Relaxed structures from a DFT study of an O dangling bond (backed by two Al) near the interface of amorphous Al2O3 on monolayer MoS2

They can include metastable forms and reference structures, such as a clean host or a free molecule. Learned potentials proposed many of the starting structures, and made any amorphous part.

A periodic cell (Al60H7Mo16O94S32, charge -1), relaxed in r2SCAN+rVV10:
209
Lattice="12.6898 0 0 0 10.9897 0 0 0 19.6064" pbc="T T T"
S 0.505 7.114 1.539
S 0.478 1.641 1.634
S 3.682 1.628 1.564
S 6.854 1.626 1.578
S 10.011 1.626 1.578
S 2.083 4.364 1.587
S 5.265 4.363 1.572
S 8.432 4.364 1.575
S 11.608 4.366 1.566
S 3.69 7.106 1.553
S 6.849 7.115 1.574
S 10.007 7.125 1.563
S 2.106 9.86 1.56
S 5.274 9.866 1.565
S 8.432 9.872 1.577
S 11.571 9.866 1.577
Mo 2.096 0.71 3.118
Mo 5.264 0.709 3.126
Mo 8.433 0.709 3.143
Mo 11.59 0.703 3.138
Mo 3.676 3.453 3.134
Mo 6.848 3.453 3.14
Mo 10.023 3.459 3.136
Mo 2.094 6.207 3.11
Mo 5.262 6.193 3.128
Mo 8.435 6.196 3.126
Mo 11.607 6.209 3.103
Mo 0.49 8.945 3.097
Mo 3.691 8.935 3.111
Mo 6.854 8.951 3.131
Mo 10.011 8.951 3.138
Mo 0.499 3.476 3.159
S 2.083 9.839 4.627
S 0.501 1.621 4.694
S 3.675 1.614 4.678
S 6.843 1.621 4.702
S 10.021 1.63 4.7
S 2.096 4.395 4.694
S 5.258 4.365 4.696
S 8.438 4.369 4.7
S 11.6 4.408 4.676
S 0.504 7.123 4.663
S 3.675 7.113 4.679
S 6.848 7.115 4.684
S 10.027 7.115 4.676
S 5.261 9.865 4.682
S 8.433 9.866 4.705
S 11.611 9.857 4.685
H 1.831 10.675 6.609
H 8.272 7.028 6.749
H 3.149 2.336 7.306
O 2.183 2.651 7.346
O 11.44 3.468 7.317
O 2.19 10.944 7.466
O 10.519 9.137 7.609
O 9.301 1.622 7.748
O 11.619 6.571 7.657
O 8.474 6.916 7.69
O 12.271 0.677 7.814
O 4.649 2.062 7.778
O 0.702 8.913 7.834
Al 10.957 1.969 8.025
O 6.566 4.603 7.958
O 3.795 4.8 8.102
Al 11.99 4.877 8.091
O 1.051 5.364 8.053
Al 10.202 7.548 8.148
Al 1.238 1.367 8.246
Al 11.943 9.906 8.187
Al 0.733 7.158 8.275
O 2.684 7.596 8.302
Al 5.2 3.629 8.387
Al 2.465 9.403 8.449
O 4.463 9.911 8.417
Al 2.133 4.047 8.506
Al 7.07 6.101 8.57
O 5.562 7.163 8.559
Al 5.067 0.632 8.698
Al 3.905 6.427 8.752
O 6.729 1.064 9.136
Al 8.474 1.406 9.227
O 0.577 2.863 9.254
Al 5.467 8.753 9.346
O 2.326 1.115 9.664
O 11.555 4.852 9.824
O 10.929 1.94 9.868
O 10.08 7.227 9.857
O 0.208 7.334 9.985
O 11.965 9.915 9.977
O 9.32 0.097 10.139
O 5.265 3.426 10.187
O 2.668 3.785 10.181
O 6.839 9.373 10.203
O 2.114 9.656 10.226
O 7.569 6.207 10.271
O 4.799 0.536 10.519
O 3.683 6.192 10.523
O 8 2.568 10.564
Al 11.817 3.276 10.592
Al 1.66 2.422 10.67
Al 11.505 6.413 10.716
Al 11.178 0.333 10.757
Al 6.207 1.932 10.826
O 4.611 8.595 10.878
Al 0.525 8.88 10.882
Al 3.072 0.134 10.951
Al 8.188 10.146 11.021
Al 4.01 4.487 11.113
Al 8.906 7.154 11.263
O 0.138 0.895 11.399
Al 3.383 7.589 11.629
Al 6.836 5.607 11.747
Al 5.592 9.983 11.719
O 0.489 3.247 11.84
O 9.111 8.853 11.77
O 7.024 0.202 11.97
Al 8.842 3.113 11.973
O 10.563 3.533 11.974
O 10.215 6.243 12.069
O 1.72 7.958 12.134
O 2.605 1.683 12.157
O 12.551 5.721 12.235
O 5.316 4.998 12.294
O 12.006 8.44 12.297
O 3.861 10.335 12.432
O 10.611 10.852 12.47
O 5.861 2.307 12.604
O 7.72 4.319 12.633
O 2.862 4.418 12.649
O 7.727 6.808 12.699
Al 0.73 1.554 12.902
Al 10.476 9.133 12.925
Al 10.934 4.932 13.044
Al 0.988 4.453 13.085
Al 0.418 7.2 13.118
O 8.815 1.826 13.162
O 6.191 9.052 13.16
O 3.98 7.165 13.315
Al 7.081 1.273 13.585
Al 3.199 2.734 13.619
Al 10.31 1.074 13.682
Al 6.091 3.837 13.667
O 1.404 0.06 13.814
Al 3.137 10.853 13.885
Al 3.363 5.629 14.015
O 11.993 1.569 14.091
O 1.471 2.882 14.142
Al 8.124 5.746 14.058
O 1.527 5.909 14.149
Al 4.9 8.432 14.146
O 12.171 4.368 14.291
O 9.645 4.812 14.284
O 9.462 8.708 14.412
O 4.341 3.909 14.479
O 3.74 1.323 14.666
O 12.066 7.191 14.667
Al 7.489 9.171 14.722
O 6.884 2.64 14.802
O 6.577 5.273 14.778
O 6.944 10.934 14.778
O 3.662 9.528 14.949
O 11.722 9.802 14.98
Al 0.258 0.009 15.126
O 9.769 0.47 15.199
Al 12.597 2.865 15.378
O 6.028 8.266 15.473
Al 0.066 5.675 15.643
O 8.489 6.606 15.665
Al 10.165 7.145 15.715
O 3.635 5.893 15.814
Al 9.925 4.37 16.009
Al 12.536 8.424 16.005
Al 10.041 9.826 15.994
O 10.815 2.846 16.226
Al 4.434 4.362 16.236
O 0.518 1.341 16.276
O 1.158 9.671 16.254
Al 4.091 1.471 16.414
O 11.022 5.689 16.386
O 8.251 9.65 16.399
O 0.687 4.153 16.469
Al 2.896 9.561 16.53
Al 7.08 0.051 16.617
Al 7.037 2.786 16.566
Al 7.121 5.546 16.555
O 0.968 7.042 16.61
Al 9.859 1.426 16.668
O 3.367 3.05 16.824
O 8.354 4.165 16.758
O 10.877 8.364 16.765
O 5.749 1.35 16.873
O 5.926 4.126 17.029
O 8.169 1.471 17.129
Al 2.638 6.65 17.114
O 3.031 0.236 17.224
Al 5.59 8.105 17.168
O 3.655 8.166 17.329
O 10.573 0.029 17.473
Al 1.973 3.856 17.618
O 6.357 6.683 17.649
Al 1.372 0.811 17.697
O 5.959 9.818 17.669
H 11.335 10.893 18.066
O 2.611 5.328 18.216
H 5.452 10.256 18.361
O 1.537 2.395 18.566
O 0.368 10.871 18.743
H 0.55 9.971 19.013
H 1.066 2.391 19.421

A periodic cell (Al60H7Mo16O94S32, net moment 1 μB), relaxed in r2SCAN+rVV10:
209
Lattice="12.6898 0 0 0 10.9897 0 0 0 19.6064" pbc="T T T"
S 0.458 1.627 1.649
S 3.663 1.616 1.58
S 6.835 1.615 1.597
S 9.991 1.612 1.6
S 2.064 4.353 1.604
S 5.245 4.352 1.589
S 8.411 4.352 1.598
S 11.586 4.353 1.588
S 0.484 7.1 1.558
S 3.67 7.095 1.568
S 6.83 7.102 1.592
S 9.988 7.111 1.585
S 2.086 9.848 1.575
S 5.255 9.854 1.581
S 8.412 9.859 1.596
S 11.554 9.856 1.592
Mo 2.076 0.696 3.132
Mo 5.243 0.697 3.142
Mo 3.656 3.443 3.149
Mo 2.076 6.195 3.126
Mo 5.241 6.181 3.144
Mo 8.413 6.184 3.146
Mo 11.588 6.196 3.125
Mo 0.472 8.932 3.111
Mo 3.671 8.923 3.126
Mo 6.833 8.939 3.147
Mo 8.412 0.696 3.163
Mo 11.571 0.689 3.159
Mo 6.826 3.442 3.159
Mo 10.001 3.445 3.159
Mo 0.479 3.462 3.178
Mo 9.992 8.939 3.154
S 2.065 9.825 4.64
S 0.486 1.608 4.706
S 3.656 1.603 4.689
S 6.82 1.609 4.718
S 9.998 1.614 4.715
S 2.081 4.384 4.706
S 5.237 4.355 4.711
S 8.412 4.358 4.717
S 11.578 4.39 4.688
S 0.489 7.112 4.676
S 3.657 7.102 4.694
S 6.824 7.104 4.7
S 10.007 7.105 4.692
S 11.594 9.84 4.698
S 5.24 9.852 4.697
S 8.412 9.851 4.719
H 1.831 10.674 6.617
H 8.277 7.054 6.755
H 3.171 2.345 7.306
O 2.201 2.66 7.338
O 11.489 3.471 7.299
O 2.207 10.954 7.463
O 11.627 6.581 7.645
O 10.533 9.151 7.616
O 8.486 6.931 7.692
O 12.291 0.68 7.802
O 9.33 1.655 7.757
O 4.659 2.074 7.765
O 0.72 8.924 7.826
Al 11 1.972 8.017
O 6.586 4.613 7.95
O 1.066 5.378 8.034
O 3.816 4.817 8.081
Al 12.009 4.895 8.086
Al 1.259 1.377 8.241
Al 10.213 7.557 8.151
Al 11.966 9.911 8.188
Al 0.754 7.171 8.269
O 2.697 7.606 8.302
Al 5.218 3.64 8.379
O 4.472 9.92 8.417
Al 2.16 4.07 8.478
Al 2.487 9.415 8.453
Al 7.085 6.111 8.574
O 5.579 7.176 8.554
Al 5.078 0.643 8.688
Al 3.925 6.44 8.746
O 6.741 1.072 9.117
Al 8.476 1.414 9.23
O 0.576 2.868 9.242
Al 5.48 8.763 9.348
O 2.33 1.131 9.664
O 11.56 4.857 9.811
O 10.935 1.94 9.854
O 10.092 7.236 9.858
O 0.215 7.339 9.973
O 11.982 9.929 9.981
O 9.322 0.097 10.131
O 5.273 3.433 10.177
O 2.678 3.813 10.157
O 6.85 9.378 10.207
O 2.118 9.676 10.226
O 7.58 6.213 10.273
O 4.809 0.558 10.506
O 3.704 6.198 10.515
O 8.007 2.568 10.564
Al 11.816 3.286 10.589
Al 1.686 2.457 10.655
Al 11.514 6.418 10.715
Al 11.139 0.321 10.753
Al 6.207 1.938 10.826
Al 3.09 0.15 10.948
O 4.616 8.605 10.876
Al 0.543 8.873 10.884
Al 8.197 10.145 11.034
Al 4.025 4.496 11.108
Al 8.917 7.16 11.269
O 0.095 0.918 11.394
Al 3.401 7.586 11.629
Al 5.602 9.981 11.728
O 0.495 3.241 11.825
Al 6.844 5.616 11.751
O 9.129 8.857 11.778
O 7.03 0.204 11.972
Al 8.843 3.12 11.978
O 10.567 3.535 11.965
O 2.597 1.689 12.14
O 10.227 6.244 12.065
O 1.734 7.954 12.122
O 12.563 5.717 12.222
O 5.324 5.003 12.291
O 12.021 8.44 12.29
O 3.876 10.355 12.427
O 10.606 10.852 12.469
O 5.861 2.31 12.602
O 7.722 4.323 12.633
O 2.87 4.412 12.636
O 7.739 6.812 12.703
Al 0.74 1.564 12.901
Al 10.497 9.133 12.945
Al 10.937 4.935 13.043
Al 0.995 4.452 13.081
Al 0.433 7.194 13.112
O 8.818 1.83 13.161
O 6.194 9.049 13.165
O 3.989 7.16 13.314
Al 7.082 1.275 13.588
Al 3.207 2.733 13.613
Al 10.311 1.077 13.681
Al 6.095 3.84 13.666
O 1.403 0.057 13.791
Al 3.139 10.846 13.883
Al 3.371 5.624 14.014
O 11.998 1.569 14.082
O 1.475 2.881 14.13
Al 8.125 5.749 14.066
O 1.538 5.905 14.139
Al 4.905 8.423 14.153
O 12.176 4.368 14.282
O 9.647 4.815 14.28
O 9.466 8.697 14.421
O 4.342 3.911 14.475
O 3.736 1.32 14.661
O 12.079 7.188 14.655
Al 7.492 9.17 14.727
O 6.884 2.641 14.802
O 6.576 5.275 14.78
O 6.95 10.933 14.778
O 3.655 9.517 14.943
O 11.724 9.795 14.948
Al 0.255 0.012 15.108
O 9.776 0.469 15.198
Al 12.595 2.866 15.375
O 6.032 8.264 15.48
Al 0.068 5.676 15.639
O 8.488 6.603 15.675
Al 10.159 7.15 15.721
O 3.636 5.889 15.817
Al 9.925 4.375 16.007
Al 12.542 8.421 15.987
Al 10.043 9.827 15.994
O 10.817 2.849 16.218
Al 4.438 4.359 16.234
O 0.52 1.338 16.265
O 1.15 9.681 16.257
Al 4.092 1.47 16.409
O 11.025 5.695 16.38
O 8.256 9.65 16.403
O 0.689 4.152 16.462
Al 2.892 9.556 16.527
Al 7.082 0.051 16.619
Al 7.039 2.786 16.566
Al 7.12 5.546 16.562
O 0.974 7.046 16.601
Al 9.86 1.431 16.663
O 3.368 3.048 16.823
O 8.355 4.164 16.759
O 10.891 8.371 16.759
O 5.749 1.348 16.871
O 5.928 4.125 17.033
O 8.172 1.471 17.129
Al 2.64 6.646 17.116
O 3.033 0.232 17.218
Al 5.592 8.106 17.175
O 3.654 8.165 17.332
O 10.584 0.036 17.468
Al 1.972 3.853 17.613
Al 1.37 0.802 17.686
O 6.358 6.683 17.659
O 5.964 9.819 17.674
H 11.333 10.91 18.075
O 2.599 5.326 18.223
H 5.422 10.276 18.327
O 1.53 2.387 18.561
O 0.398 10.868 18.775
H 0.498 9.92 18.875
H 1.045 2.393 19.405

A periodic cell (Al60H7Mo16O94S32, charge -1), relaxed in HSE06+D3(BJ):
209
Lattice="12.6898 0 0 0 10.9897 0 0 0 19.6064" pbc="T T T"
S 3.706 1.687 1.615
S 6.878 1.685 1.631
S 10.035 1.684 1.631
S 2.107 4.423 1.638
S 5.288 4.422 1.626
S 8.456 4.421 1.63
S 11.631 4.424 1.621
S 0.527 7.17 1.597
S 3.712 7.162 1.61
S 6.872 7.171 1.629
S 10.031 7.182 1.62
S 2.125 9.917 1.614
S 5.298 9.923 1.617
S 8.456 9.929 1.631
S 11.594 9.922 1.63
S 0.503 1.702 1.673
Mo 2.118 0.77 3.146
Mo 2.116 6.264 3.147
Mo 11.631 6.265 3.141
Mo 0.512 9.001 3.133
Mo 3.714 8.993 3.144
Mo 5.287 0.766 3.157
Mo 8.457 0.766 3.175
Mo 11.616 0.762 3.167
Mo 0.523 3.532 3.188
Mo 3.699 3.511 3.165
Mo 6.871 3.51 3.174
Mo 10.047 3.515 3.17
Mo 5.284 6.25 3.163
Mo 8.459 6.253 3.162
Mo 6.877 9.01 3.164
Mo 10.034 9.009 3.172
S 2.106 9.901 4.637
S 0.524 1.679 4.7
S 3.697 1.672 4.687
S 6.866 1.678 4.713
S 10.046 1.685 4.709
S 2.119 4.449 4.706
S 5.28 4.422 4.707
S 8.461 4.424 4.713
S 11.625 4.462 4.692
S 0.526 7.18 4.679
S 3.697 7.172 4.694
S 6.871 7.173 4.697
S 10.05 7.172 4.691
S 5.283 9.923 4.694
S 8.455 9.925 4.718
S 11.634 9.917 4.697
H 1.853 10.659 6.621
H 8.261 7.025 6.763
H 3.145 2.316 7.334
O 11.441 3.448 7.324
O 2.185 2.627 7.366
O 2.175 10.918 7.49
O 10.53 9.105 7.625
O 11.621 6.539 7.668
O 8.467 6.898 7.697
O 12.266 0.657 7.828
O 9.301 1.607 7.756
O 4.65 2.047 7.791
O 0.697 8.885 7.85
Al 10.954 1.954 8.032
O 6.547 4.596 7.967
O 3.785 4.783 8.119
Al 11.994 4.847 8.105
O 1.049 5.341 8.068
Al 10.207 7.518 8.154
Al 11.945 9.884 8.2
Al 1.23 1.348 8.26
Al 0.722 7.131 8.287
O 2.676 7.577 8.315
Al 5.191 3.614 8.399
O 4.46 9.901 8.416
Al 2.128 4.023 8.522
Al 2.446 9.379 8.465
Al 7.058 6.088 8.576
O 5.549 7.149 8.566
Al 5.066 0.618 8.706
Al 3.895 6.409 8.764
O 6.728 1.051 9.143
Al 8.476 1.39 9.231
O 0.574 2.846 9.259
Al 5.446 8.74 9.346
O 2.312 1.094 9.677
O 11.553 4.821 9.831
O 10.917 1.922 9.868
O 10.074 7.189 9.857
O 0.191 7.309 9.99
O 11.971 9.905 9.987
O 9.313 0.075 10.136
O 5.26 3.408 10.191
O 2.665 3.756 10.19
O 6.815 9.364 10.201
O 2.101 9.638 10.235
O 7.558 6.192 10.271
O 4.792 0.517 10.518
O 3.672 6.172 10.53
O 8.001 2.554 10.558
Al 11.816 3.246 10.599
Al 1.648 2.4 10.678
Al 11.495 6.381 10.715
Al 11.175 0.32 10.754
Al 6.213 1.918 10.82
Al 3.067 0.113 10.947
O 4.59 8.581 10.872
Al 0.515 8.85 10.883
Al 8.175 10.128 11.009
Al 4.005 4.466 11.111
Al 8.902 7.128 11.261
O 0.12 0.916 11.391
Al 3.367 7.574 11.623
Al 6.831 5.59 11.745
O 9.101 8.832 11.748
Al 5.584 9.977 11.699
O 0.488 3.24 11.841
O 7.021 0.188 11.955
Al 8.841 3.095 11.967
O 10.559 3.51 11.969
O 10.21 6.221 12.065
O 1.704 7.933 12.124
O 2.595 1.664 12.161
O 12.538 5.698 12.229
O 5.313 4.982 12.284
O 11.997 8.42 12.292
O 3.853 10.32 12.422
O 10.61 10.831 12.456
O 5.871 2.291 12.587
O 7.719 4.302 12.617
O 2.855 4.4 12.646
O 7.726 6.785 12.69
Al 0.721 1.549 12.9
Al 10.465 9.115 12.903
Al 10.932 4.909 13.03
O 8.817 1.805 13.145
Al 0.98 4.438 13.083
Al 0.402 7.175 13.103
O 6.184 9.044 13.132
O 3.966 7.157 13.305
Al 7.083 1.261 13.56
Al 3.18 2.725 13.612
Al 6.088 3.815 13.647
Al 10.31 1.052 13.663
O 1.389 0.052 13.796
Al 3.121 10.857 13.862
Al 3.354 5.616 13.993
Al 8.126 5.714 14.037
O 11.984 1.555 14.079
O 1.458 2.869 14.134
O 1.517 5.896 14.127
Al 4.884 8.44 14.112
O 12.164 4.351 14.28
O 9.642 4.782 14.262
O 9.449 8.698 14.383
O 4.339 3.887 14.455
O 3.724 1.316 14.65
O 12.048 7.169 14.648
Al 7.475 9.165 14.687
O 6.936 10.922 14.745
O 6.882 2.621 14.777
O 6.577 5.247 14.753
O 3.653 9.532 14.92
O 11.712 9.785 14.962
Al 0.251 10.978 15.11
O 9.762 0.451 15.174
Al 12.583 2.846 15.364
O 6.014 8.261 15.432
Al 0.052 5.656 15.624
O 8.495 6.574 15.633
Al 10.165 7.12 15.683
O 3.621 5.862 15.787
Al 9.916 4.351 15.985
Al 12.522 8.407 15.979
Al 10.027 9.803 15.957
O 10.8 2.826 16.209
Al 4.434 4.341 16.202
O 1.15 9.647 16.21
O 0.504 1.322 16.26
Al 4.082 1.457 16.391
O 0.676 4.133 16.45
O 11.013 5.667 16.365
O 8.236 9.636 16.36
Al 7.03 2.768 16.534
Al 7.116 5.523 16.521
Al 2.88 9.549 16.494
Al 7.07 0.037 16.577
Al 9.847 1.401 16.639
O 0.954 7.024 16.578
O 8.346 4.144 16.732
O 10.861 8.343 16.731
O 5.739 1.329 16.841
O 3.366 3.038 16.801
O 5.921 4.104 17
O 8.158 1.452 17.096
Al 2.622 6.631 17.077
Al 5.579 8.088 17.121
O 3.014 0.223 17.196
O 3.64 8.148 17.281
O 10.554 0.006 17.447
Al 1.971 3.848 17.586
O 6.345 6.667 17.597
O 5.954 9.791 17.637
Al 1.366 0.811 17.678
H 11.316 10.866 18.031
O 2.59 5.321 18.186
H 5.471 10.216 18.348
O 1.546 2.392 18.548
O 0.355 10.868 18.704
H 0.619 10.08 19.172
H 1.077 2.391 19.397

A periodic cell (Al60H7Mo16O94S32, net moment 1 μB), relaxed in HSE06+D3(BJ):
209
Lattice="12.6898 0 0 0 10.9897 0 0 0 19.6064" pbc="T T T"
S 0.439 1.681 1.633
S 3.643 1.666 1.568
S 6.815 1.663 1.576
S 9.977 1.662 1.585
S 2.043 4.405 1.595
S 5.224 4.403 1.576
S 8.396 4.403 1.58
S 11.571 4.406 1.58
S 0.463 7.149 1.558
S 3.648 7.141 1.564
S 6.811 7.149 1.581
S 9.972 7.16 1.578
S 2.061 9.896 1.574
S 5.234 9.899 1.568
S 8.395 9.903 1.581
S 11.533 9.903 1.588
Mo 5.225 0.744 3.105
Mo 8.393 0.744 3.122
Mo 11.553 0.74 3.129
Mo 2.057 0.751 3.104
Mo 0.462 3.511 3.146
Mo 3.638 3.491 3.118
Mo 6.809 3.49 3.12
Mo 9.984 3.495 3.123
Mo 2.054 6.245 3.105
Mo 5.223 6.23 3.116
Mo 8.396 6.233 3.116
Mo 11.569 6.244 3.104
Mo 0.448 8.98 3.094
Mo 3.652 8.971 3.099
Mo 6.814 8.986 3.116
Mo 9.972 8.987 3.128
S 3.642 1.651 4.637
S 0.466 7.159 4.64
S 3.638 7.152 4.649
S 9.985 7.152 4.65
S 2.044 9.882 4.592
S 5.222 9.902 4.646
S 0.465 1.658 4.66
S 6.803 1.657 4.657
S 9.976 1.665 4.662
S 2.061 4.428 4.661
S 5.221 4.401 4.658
S 8.395 4.403 4.662
S 11.562 4.436 4.651
S 6.809 7.152 4.653
S 8.39 9.904 4.666
S 11.57 9.895 4.656
H 2.036 10.593 6.554
H 8.316 6.977 6.785
H 3.26 2.329 7.3
O 2.285 2.615 7.325
O 11.262 3.526 7.413
O 2.321 10.861 7.437
O 11.631 6.592 7.701
O 8.502 6.901 7.729
O 10.554 9.155 7.668
O 12.401 0.62 7.843
O 4.73 2.031 7.773
O 9.598 1.557 7.897
O 0.755 8.883 7.859
O 6.614 4.569 8.039
O 1.037 5.325 8.049
O 3.825 4.772 8.12
Al 11.962 4.909 8.136
Al 1.404 1.277 8.178
Al 10.217 7.567 8.195
Al 12.01 9.868 8.22
Al 11.406 2.054 8.283
Al 0.761 7.132 8.295
O 2.72 7.554 8.307
Al 5.229 3.601 8.409
O 4.567 9.887 8.428
Al 2.16 4.025 8.462
Al 2.518 9.35 8.466
Al 7.108 6.08 8.623
O 5.599 7.131 8.592
Al 5.162 0.607 8.692
Al 3.945 6.399 8.768
O 6.825 1.097 9.135
O 0.506 2.737 9.102
Al 8.535 1.445 9.382
Al 5.525 8.725 9.373
O 2.375 1.099 9.645
O 11.56 4.872 9.874
O 10.088 7.244 9.901
O 10.962 1.957 10.04
O 0.237 7.32 9.999
O 12.031 9.908 10.005
O 9.372 0.084 10.129
O 5.218 3.372 10.197
O 2.571 3.743 10.157
O 6.889 9.362 10.231
O 2.173 9.644 10.226
O 7.587 6.214 10.323
O 4.862 0.532 10.502
O 3.68 6.157 10.522
Al 1.556 2.342 10.624
O 8.029 2.617 10.617
Al 11.283 0.305 10.824
Al 11.708 3.377 10.768
Al 11.517 6.459 10.764
Al 3.124 0.146 10.943
Al 6.2 1.928 10.851
O 4.658 8.563 10.893
Al 0.591 8.854 10.896
Al 3.957 4.438 11.093
Al 8.238 10.137 11.051
Al 8.917 7.181 11.321
O 0.254 0.887 11.377
Al 3.419 7.56 11.627
Al 5.633 9.972 11.725
O 0.46 3.241 11.823
Al 6.817 5.64 11.79
O 9.163 8.875 11.83
O 7.064 0.204 11.968
O 2.615 1.681 12.139
Al 8.812 3.155 12.068
O 10.507 3.616 12.067
O 10.236 6.3 12.119
O 1.759 7.938 12.124
O 12.551 5.71 12.241
O 5.3 4.972 12.267
O 12.055 8.425 12.295
O 3.904 10.353 12.412
O 10.663 10.854 12.477
O 5.889 2.298 12.608
O 2.854 4.39 12.627
O 7.693 4.35 12.684
O 7.722 6.826 12.738
Al 0.773 1.545 12.914
Al 10.558 9.132 13.011
Al 0.987 4.44 13.082
Al 10.932 5.015 13.115
Al 0.463 7.175 13.116
O 8.828 1.821 13.181
O 6.205 9.055 13.169
O 4.006 7.148 13.308
Al 7.089 1.271 13.597
Al 3.194 2.728 13.6
Al 10.323 1.068 13.686
Al 6.077 3.834 13.671
O 1.417 0.054 13.798
Al 3.151 10.857 13.856
Al 3.377 5.608 13.991
O 11.999 1.572 14.054
O 1.464 2.876 14.119
Al 8.089 5.764 14.103
O 1.549 5.894 14.113
Al 4.901 8.431 14.137
O 12.169 4.369 14.297
O 9.627 4.865 14.317
O 9.458 8.667 14.441
O 4.33 3.9 14.458
O 3.741 1.323 14.641
O 12.081 7.155 14.638
Al 7.477 9.169 14.725
O 6.879 2.64 14.798
O 6.539 5.272 14.793
O 6.946 10.931 14.772
O 3.656 9.526 14.912
O 11.705 9.763 14.871
Al 0.255 10.954 15.093
O 9.776 0.447 15.184
Al 12.577 2.847 15.365
O 6.017 8.271 15.468
Al 0.043 5.657 15.65
O 8.443 6.602 15.712
Al 10.112 7.142 15.739
O 3.626 5.873 15.788
Al 9.902 4.37 16.026
Al 12.527 8.386 15.959
Al 10.024 9.811 15.985
O 0.483 1.308 16.242
O 10.786 2.836 16.198
Al 4.422 4.35 16.22
O 1.135 9.634 16.168
Al 4.079 1.458 16.391
O 11 5.694 16.392
O 8.24 9.648 16.39
O 0.666 4.127 16.457
Al 2.866 9.549 16.481
Al 7.064 0.043 16.61
Al 7.021 2.774 16.56
Al 7.082 5.529 16.576
O 0.955 7.015 16.586
Al 9.847 1.407 16.651
O 10.886 8.366 16.734
O 3.354 3.035 16.794
O 8.329 4.156 16.764
O 5.735 1.335 16.855
O 5.904 4.102 17.027
O 8.159 1.459 17.109
Al 2.627 6.632 17.081
O 2.995 0.223 17.173
Al 5.56 8.098 17.153
O 3.625 8.159 17.284
O 10.57 0.009 17.442
Al 1.968 3.845 17.591
O 6.298 6.669 17.644
Al 1.353 0.815 17.666
O 5.948 9.8 17.662
H 11.329 10.858 18.033
O 2.604 5.314 18.18
H 5.481 10.219 18.388
O 1.532 2.387 18.541
O 0.34 10.844 18.66
H 0.625 10.115 19.205
H 1.042 2.388 19.378
